Relaxed surfaces of MgZnO2 (Pmc21)

Miller indices refer to the conventional cell with roughly a = 3.3 Å, b = 5.7 Å, c = 5.2 Å. A slab's termination, or an adsorbate's site, needn't be the most stable one. Unless it was free, the lattice is the bulk crystal's, which may come from another functional.

A (010) slab (4 Mg, 8 O and 4 Zn atoms), relaxed in RPBE:
16
Lattice="3.3376 0 0 0 5.2897 0 0 0 23.8719" pbc="T T F"
O 1.669 4.658 7.219
Zn 1.669 2.812 7.476
Mg 0 5.275 8.01
O 0 1.992 8.144
O 0 4.643 9.992
Mg 0 2.631 10.105
Zn 1.669 5.259 10.941
O 1.669 2.009 10.985
Zn 1.669 2.614 12.931
O 1.669 4.654 12.886
Mg 0 5.276 13.767
O 0 1.998 13.88
O 0 4.637 15.727
Mg 0 2.631 15.862
Zn 1.669 0.167 16.396
O 1.669 2.013 16.652

A (010) slab with H added as an adsorbate (1 H, 8 Mg, 16 O and 8 Zn atoms, net moment 0.8 μB), relaxed in RPBE with the first 20 atoms held:
33
Lattice="3.3376 5.2897 0 -3.3376 5.2897 0 0 0 23.8719" pbc="T T F"
O -1.669 4.658 5.969
O 1.669 4.658 5.969
Zn -1.669 2.812 6.226
Zn 1.669 2.812 6.226
Mg 0 5.275 6.76
Mg 0 10.565 6.76
O 0 1.992 6.894
O 0 7.282 6.894
O 0 4.643 8.742
O 0 9.933 8.742
Mg 0 2.631 8.855
Mg 0 7.921 8.855
Zn -1.669 5.259 9.691
Zn 1.669 5.259 9.691
O -1.669 7.299 9.735
O 1.669 7.299 9.735
O -1.669 4.654 11.636
O 1.669 4.654 11.636
Zn -1.669 7.903 11.681
Zn 1.669 7.903 11.681
Mg -0.007 5.263 12.539
Mg 0.007 10.552 12.539
O 0.011 1.989 12.655
O -0.011 7.279 12.655
O 0.004 4.634 14.488
O -0.004 9.924 14.488
Mg -0.044 2.634 14.566
Mg 0.044 7.924 14.567
Zn 1.668 5.438 15.192
O 1.669 7.309 15.436
O -1.669 7.316 15.502
Zn -1.669 5.097 15.574
H -1.668 7.504 16.457

A (010) slab with H added as an adsorbate (1 H, 8 Mg, 16 O and 8 Zn atoms, net moment 0.8 μB), relaxed in RPBE with the first 20 atoms held:
33
Lattice="3.3376 5.2897 0 -3.3376 5.2897 0 0 0 23.8719" pbc="T T F"
O -1.669 4.658 5.969
O 1.669 4.658 5.969
Zn -1.669 2.812 6.226
Zn 1.669 2.812 6.226
Mg 0 5.275 6.76
Mg 0 10.565 6.76
O 0 1.992 6.894
O 0 7.282 6.894
O 0 4.643 8.742
O 0 9.933 8.742
Mg 0 2.631 8.855
Mg 0 7.921 8.855
Zn -1.669 5.259 9.691
Zn 1.669 5.259 9.691
O -1.669 7.299 9.735
O 1.669 7.299 9.735
O -1.669 4.654 11.636
O 1.669 4.654 11.636
Zn -1.669 7.903 11.681
Zn 1.669 7.903 11.681
Mg -0.001 5.251 12.552
Mg 0.001 10.541 12.552
O 0 1.988 12.651
O 0 7.278 12.652
H 1.668 6.733 14.18
O 0.002 4.643 14.516
O -0.002 9.933 14.516
Mg 0.091 2.672 14.588
Mg -0.091 7.962 14.588
O 1.668 7.126 15.079
Zn -1.669 5.437 15.209
O -1.669 7.304 15.475
Zn 1.668 5.057 15.746

A (010) slab (8 Mg, 16 O and 8 Zn atoms), relaxed in RPBE with the first 20 atoms held:
32
Lattice="3.3376 5.2897 0 -3.3376 5.2897 0 0 0 23.8719" pbc="T T F"
O -1.669 4.658 5.969
O 1.669 4.658 5.969
Zn -1.669 2.812 6.226
Zn 1.669 2.812 6.226
Mg 0 5.275 6.76
Mg 0 10.565 6.76
O 0 1.992 6.894
O 0 7.282 6.894
O 0 4.643 8.742
O 0 9.933 8.742
Mg 0 2.631 8.855
Mg 0 7.921 8.855
Zn -1.669 5.259 9.691
Zn 1.669 5.259 9.691
O -1.669 7.299 9.735
O 1.669 7.299 9.735
O -1.669 4.654 11.636
O 1.669 4.654 11.636
Zn -1.669 7.903 11.681
Zn 1.669 7.903 11.681
Mg 0.001 5.276 12.517
Mg -0.001 10.566 12.517
O 0 1.998 12.629
O 0 7.288 12.63
O 0.001 4.637 14.472
O -0.002 9.927 14.472
Mg 0 2.632 14.613
Mg 0 7.922 14.614
Zn -1.669 5.456 15.134
Zn 1.668 5.459 15.144
O -1.669 7.302 15.401
O 1.669 7.305 15.403

A (010) slab with H added as an adsorbate (1 H, 8 Mg, 16 O and 8 Zn atoms, net moment 0.8 μB), relaxed in r2SCAN with the first 16 atoms held:
33
Lattice="3.2649 5.153 0 -3.2649 5.153 0 0 0 23.6718" pbc="T T F"
O -1.632 4.542 5.966
O 1.632 4.542 5.966
Zn -1.632 2.728 6.224
Zn 1.632 2.728 6.224
Mg 0 5.141 6.747
Mg 0 10.294 6.747
O 0 1.947 6.884
O 0 7.1 6.884
O 0 4.529 8.683
O 0 9.682 8.683
Mg 0 2.559 8.797
Mg 0 7.712 8.797
Zn -1.632 5.121 9.608
Zn 1.632 5.121 9.608
O -1.632 7.111 9.667
O 1.632 7.111 9.667
O -1.632 4.522 11.502
O 1.632 4.559 11.52
Zn -1.632 7.729 11.539
Zn 1.632 7.69 11.556
Mg -3.246 5.135 12.402
Mg -0.019 5.135 12.402
O 0.019 1.956 12.496
O -0.019 7.109 12.496
O -0.01 4.531 14.305
O 0.009 9.685 14.305
Mg -0.038 2.57 14.374
Mg 0.038 7.724 14.374
Zn 1.632 5.285 14.992
O 1.632 7.123 15.216
O -1.632 7.118 15.286
Zn -1.632 4.967 15.4
H -1.633 7.311 16.232

A (010) slab with H added as an adsorbate (1 H, 8 Mg, 16 O and 8 Zn atoms, net moment 0.8 μB), relaxed in r2SCAN with the first 16 atoms held:
33
Lattice="3.2649 5.153 0 -3.2649 5.153 0 0 0 23.6718" pbc="T T F"
O -1.632 4.542 5.966
O 1.632 4.542 5.966
Zn -1.632 2.728 6.224
Zn 1.632 2.728 6.224
Mg 0 5.141 6.747
Mg 0 10.294 6.747
O 0 1.947 6.884
O 0 7.1 6.884
O 0 4.529 8.683
O 0 9.682 8.683
Mg 0 2.559 8.797
Mg 0 7.712 8.797
Zn -1.632 5.121 9.608
Zn 1.632 5.121 9.608
O -1.632 7.111 9.667
O 1.632 7.111 9.667
O -1.631 4.548 11.515
O 1.633 4.536 11.514
Zn -1.633 7.699 11.548
Zn 1.633 7.721 11.538
Mg 0.003 5.128 12.413
Mg -0.002 10.278 12.413
O -0.005 1.957 12.498
O 0.005 7.112 12.496
H 1.644 6.584 13.949
O 0.014 4.546 14.328
O -0.012 9.697 14.329
Mg 0.093 2.615 14.4
Mg -0.087 7.764 14.399
O 1.636 6.938 14.855
Zn -1.633 5.286 15.015
O -1.63 7.119 15.267
Zn 1.634 4.958 15.528

A (010) slab with H added as an adsorbate (1 H, 8 Mg, 16 O and 8 Zn atoms, net moment 1 μB), relaxed in HSE06+D4 with the first 16 atoms held:
33
Lattice="3.2649 5.153 0 -3.2649 5.153 0 0 0 23.6718" pbc="T T F"
O -1.632 4.542 5.966
O 1.632 4.542 5.966
Zn -1.632 2.728 6.224
Zn 1.632 2.728 6.224
Mg 0 5.141 6.747
Mg 0 10.294 6.747
O 0 1.947 6.884
O 0 7.1 6.884
O 0 4.529 8.683
O 0 9.682 8.683
Mg 0 2.559 8.797
Mg 0 7.712 8.797
Zn -1.632 5.121 9.608
Zn 1.632 5.121 9.608
O -1.632 7.111 9.667
O 1.632 7.111 9.667
Zn 1.632 2.583 11.538
O -1.633 4.529 11.498
O 1.632 4.567 11.516
Zn 1.632 7.697 11.553
Mg -3.245 5.142 12.395
Mg -0.02 5.142 12.395
O 0.019 1.958 12.475
O -0.019 7.111 12.475
Mg -0.04 2.579 14.348
O -0.009 4.533 14.276
Mg 0.039 7.733 14.348
O 0.009 9.686 14.276
Zn 1.632 5.281 14.965
O -1.633 7.141 15.242
O 1.632 7.119 15.16
Zn -1.633 4.967 15.411
H -1.633 7.309 16.188

A (112) slab (12 Mg, 24 O and 12 Zn atoms), relaxed in r2SCAN with the first 18 atoms held:
48
Lattice="6.4942 0 0 3.2114 7.643 0 0 0 25.7294" pbc="T T F"
Zn 2.416 4.172 10.958
Mg 5.681 4.178 10.966
O 5.645 5.956 11.789
O 8.91 5.97 11.789
Zn 0.795 1.738 12.225
Mg 4.025 1.73 12.219
O 2.419 2.833 12.426
O 5.648 2.831 12.413
Mg 4.04 6.263 12.869
Zn 7.269 6.256 12.861
O 0.793 0.397 13.692
O 4.058 0.411 13.692
Mg 2.383 3.814 14.122
Zn 5.648 3.822 14.128
O 4.007 4.915 14.316
O 7.272 4.917 14.329
Zn 2.416 0.697 14.764
Mg 5.681 0.704 14.771
O 2.589 1.774 8.118
Mg 4.038 0.392 8.186
O 5.518 1.751 8.177
O 5.855 6.49 8.539
Mg 4.049 5.848 8.592
O 8.737 6.507 8.599
Zn 4.046 2.768 8.76
Zn 7.304 5.283 8.794
Mg 7.314 1.979 8.87
O 4.058 4.332 9.824
O 7.288 3.778 9.876
Zn 5.665 7.405 10.444
Mg 8.867 7.394 10.414
O 0.805 0.738 10.503
O 4.056 0.771 10.526
O 2.392 2.477 15.568
O 5.618 2.497 15.617
Mg 7.318 5.893 16.037
Zn 3.965 5.875 16.067
O 5.646 6.927 16.225
O 8.891 7.004 16.169
Mg 3.95 2.776 16.728
Zn 7.307 2.756 16.739
O 3.967 4.564 17.534
O 7.366 4.571 17.484
Zn 5.639 0.568 17.732
Mg 2.382 0.452 17.772
O 3.996 1.325 18.01
Zn 5.673 4.601 17.958
O 0.779 1.338 18.068

A (013) slab (28 Mg, 56 O and 28 Zn atoms), relaxed in r2SCAN with the first 40 atoms held:
112
Lattice="6.5297 0 0 0 17.6121 0 0 0 25.8413" pbc="T T F"
Zn 1.632 2.54 11.022
Zn 4.897 2.54 11.022
O 1.632 8.487 11.281
O 4.897 8.487 11.281
Zn 1.632 10.456 11.295
Zn 4.897 10.456 11.295
O 1.632 16.408 11.551
O 4.897 16.408 11.551
Mg 0 17.449 11.851
Mg 3.265 17.449 11.851
O 0 5.82 12.088
O 3.265 5.82 12.088
Mg 0 7.791 12.111
Mg 3.265 7.791 12.111
O 0 13.702 12.371
O 3.265 13.702 12.371
Zn 1.632 14.784 12.665
Zn 4.897 14.784 12.665
O 1.632 3.119 12.923
O 4.897 3.119 12.923
Zn 1.632 5.088 12.937
Zn 4.897 5.088 12.937
O 1.632 11.04 13.194
O 4.897 11.04 13.194
Mg 0 12.081 13.493
Mg 3.265 12.081 13.493
O 0 0.452 13.73
O 3.265 0.452 13.73
Mg 0 2.423 13.754
Mg 3.265 2.423 13.754
O 0 8.333 14.013
O 3.265 8.333 14.013
Zn 1.632 9.416 14.307
Zn 4.897 9.416 14.307
O 1.632 15.363 14.566
O 4.897 15.363 14.566
Zn 1.632 17.332 14.58
Zn 4.897 17.332 14.58
O 1.632 5.672 14.837
O 4.897 5.672 14.837
O 6.184 4.591 7.35
O 0.033 12.327 7.618
O 3.275 12.341 7.592
Mg 5.234 6.149 7.915
Zn 1.654 13.119 7.915
Zn 4.92 13.07 7.914
Zn 5.065 3.299 8.087
Zn 1.121 3.584 8.102
O 4.828 1.548 8.175
O 1.551 1.815 8.199
O 4.929 9.686 8.336
O 1.68 9.583 8.445
Mg 0.061 10.577 8.517
Mg 3.276 10.597 8.498
Mg 6.506 0.845 8.811
Mg 3.154 0.934 8.829
O 3.537 6.741 8.892
O 3.222 16.642 9.008
O 6.519 16.569 8.972
O 6.502 6.912 9.173
Zn 1.717 7.871 9.159
Zn 4.906 8.18 9.385
Zn 4.859 15.885 9.545
Zn 1.616 15.85 9.571
O 1.639 13.896 9.719
O 4.896 13.913 9.698
O 1.632 4.249 9.923
O 4.901 4.225 9.922
Mg 0.019 5.262 10.224
Mg 3.27 5.252 10.156
Mg 3.275 13.172 10.437
Mg 6.526 13.174 10.429
O 3.274 11.219 10.538
O 6.529 11.218 10.543
O 3.257 1.514 10.839
O 6.525 1.502 10.814
Mg 0.01 6.652 14.98
Mg 3.254 6.653 14.991
Mg 0.001 14.591 15.226
Mg 3.261 14.593 15.225
O 3.267 12.655 15.43
O 6.524 12.652 15.428
O 0.058 2.89 15.703
O 3.353 2.914 15.666
Zn 5.004 3.995 15.93
Zn 1.692 3.897 16.002
O 1.64 9.97 16.25
Zn 1.629 11.92 16.241
O 4.909 9.937 16.282
Zn 4.896 11.906 16.254
O 4.883 0.12 16.451
Mg 0.028 9.159 16.749
O 1.527 0.449 16.768
Mg 3.256 9.166 16.752
Mg 3.353 1.308 16.857
O 0.087 7.285 16.976
O 3.207 7.294 16.976
Mg 6.185 1.492 17.073
Zn 4.888 16.034 17.172
Zn 1.604 16.25 17.179
O 0.034 15.127 17.257
O 3.194 15.148 17.251
Zn 4.853 6.482 17.415
Zn 1.546 6.17 17.496
O 5.297 4.771 17.766
O 2.166 4.496 17.869
O 1.625 12.463 18.124
O 4.884 12.539 18.106
Mg 0.01 13.368 18.078
Mg 3.234 13.38 18.065
O 4.563 1.993 18.222
Mg 3.861 3.721 18.405

A (113) slab (14 Mg, 28 O and 14 Zn atoms), relaxed in r2SCAN with the first 22 atoms held:
56
Lattice="6.4942 0 0 1.5701 9.9116 0 0 0 24.5848" pbc="T T F"
O 0.795 0.708 10.306
O 4.06 0.712 10.319
Zn 4.006 9.51 10.332
Mg 7.236 9.501 10.327
O 2.416 6.079 10.559
O 5.645 6.065 10.561
Mg 4.04 6.574 11.562
Zn 7.269 6.566 11.556
Zn 0.795 2.01 11.799
Mg 4.025 2 11.795
O 2.419 3.123 11.786
O 5.648 3.118 11.774
O 4.004 8.476 12.028
O 7.269 8.49 12.026
Mg 2.398 8.984 13.029
Zn 5.628 8.976 13.023
O 4.007 5.529 13.241
Mg 2.383 4.411 13.262
Zn 5.648 4.42 13.266
O 7.272 5.534 13.254
O 0.793 0.975 13.496
O 4.058 0.989 13.494
O 5.644 5.649 7.388
O 2.408 5.816 7.439
Mg 3.981 4.837 7.509
Zn 0.823 4.92 7.624
O 2.6 1.033 7.817
O 5.516 1.012 7.881
Mg 5.612 9.549 7.951
Mg 0.821 1.513 8.431
Zn 4.047 1.996 8.587
Mg 2.38 7.292 8.709
Zn 5.646 6.964 8.804
O 4.142 8.21 8.855
O 7.12 8.213 8.863
O 0.793 3.533 9.037
O 4.034 3.806 9.154
Mg 5.719 4.149 10.046
Zn 2.34 4.174 10.045
Zn 2.407 1.454 14.47
Mg 5.687 1.516 14.477
Zn 3.939 6.857 14.709
Mg 7.333 6.896 14.679
O 2.402 8.013 14.731
O 5.638 7.872 14.87
O 2.382 3.393 14.97
O 5.601 3.409 15.063
Zn 0.78 4.079 15.68
Mg 3.946 4.015 15.829
Zn 2.383 9.532 15.983
Mg 5.611 9.469 15.961
O 5.665 0.444 16.107
O 2.439 0.479 16.184
O 7.365 5.832 16.401
O 3.94 5.803 16.486
Zn 5.654 6.127 16.772

A (013) slab (28 Mg, 56 O and 28 Zn atoms), relaxed in r2SCAN with the first 42 atoms held:
112
Lattice="6.5297 0 0 0 17.6121 0 0 0 25.5592" pbc="T T F"
O 1.632 16.408 10.716
O 4.897 16.408 10.716
Mg 0 17.449 11.015
Mg 3.265 17.449 11.015
O 0 5.82 11.252
O 3.265 5.82 11.252
Mg 0 7.791 11.276
Mg 3.265 7.791 11.276
O 0 13.702 11.535
O 3.265 13.702 11.535
Zn 1.632 14.784 11.829
Zn 4.897 14.784 11.829
O 1.632 3.119 12.088
O 4.897 3.119 12.088
Zn 1.632 5.088 12.102
Zn 4.897 5.088 12.102
O 1.632 11.04 12.358
O 4.897 11.04 12.358
Mg 0 12.081 12.657
Mg 3.265 12.081 12.657
O 0 0.452 12.894
O 3.265 0.452 12.894
Mg 0 2.423 12.918
Mg 3.265 2.423 12.918
O 0 8.333 13.177
O 3.265 8.333 13.177
Zn 1.632 9.416 13.472
Zn 4.897 9.416 13.472
O 1.632 15.363 13.73
O 4.897 15.363 13.73
Zn 1.632 17.332 13.744
Zn 4.897 17.332 13.744
O 1.632 5.672 14.001
O 4.897 5.672 14.001
Mg 0 6.713 14.3
Mg 3.265 6.713 14.3
O 0 12.696 14.537
O 3.265 12.696 14.537
Mg 0 14.667 14.561
Mg 3.265 14.667 14.561
O 0 2.965 14.82
O 3.265 2.965 14.82
O 1.632 1.523 7.052
O 4.897 1.523 7.052
O 1.632 9.69 7.526
O 4.897 9.69 7.526
Zn 1.632 3.136 7.699
Zn 4.897 3.136 7.699
Mg 0 0.696 7.803
Mg 3.265 0.696 7.803
Mg 0 10.482 7.871
Mg 3.265 10.482 7.871
O 0 16.488 8.165
O 3.265 16.488 8.165
O 0 6.987 8.382
O 3.265 6.987 8.382
Zn 1.632 7.972 8.374
Zn 4.897 7.972 8.374
Zn 1.632 15.648 8.679
Zn 4.897 15.648 8.679
O 1.632 13.785 8.874
O 4.897 13.785 8.874
O 1.632 4.273 9.07
O 4.897 4.273 9.07
Mg 0 5.393 9.34
Mg 3.265 5.393 9.34
Mg 0 13.182 9.607
Mg 3.265 13.182 9.607
O 0 11.218 9.68
O 3.265 11.218 9.68
O 0 1.523 9.814
O 3.265 1.523 9.814
Zn 1.632 2.48 10.256
Zn 4.897 2.48 10.256
Zn 1.632 10.422 10.394
Zn 4.897 10.422 10.394
O 1.632 8.508 10.557
O 4.897 8.508 10.557
Zn 1.632 4.034 15.17
Zn 4.897 4.034 15.17
Zn 1.632 11.84 15.223
Zn 4.897 11.84 15.223
O 1.632 9.942 15.469
O 4.897 9.942 15.469
O 1.632 0.326 15.68
O 4.897 0.326 15.68
Mg 0 1.406 16.025
Mg 3.265 1.406 16.025
O 0 7.27 16.228
O 3.265 7.27 16.228
Mg 0 9.202 16.262
Mg 3.265 9.202 16.262
O 0 15.213 16.526
O 3.265 15.213 16.526
Zn 1.632 16.271 16.494
Zn 4.897 16.271 16.494
Zn 1.632 6.371 16.78
Zn 4.897 6.371 16.78
O 1.632 4.586 17.067
O 4.897 4.586 17.067
Mg 0 13.433 17.243
Mg 3.265 13.433 17.243
O 1.632 12.52 17.322
O 4.897 12.52 17.322
O 0 2.014 17.856
O 3.265 2.014 17.856
Mg 1.632 2.951 18.003
Mg 4.897 2.951 18.003
O 0 9.89 18.112
O 3.265 9.89 18.112
Zn 1.632 10.725 18.133
Zn 4.897 10.725 18.133
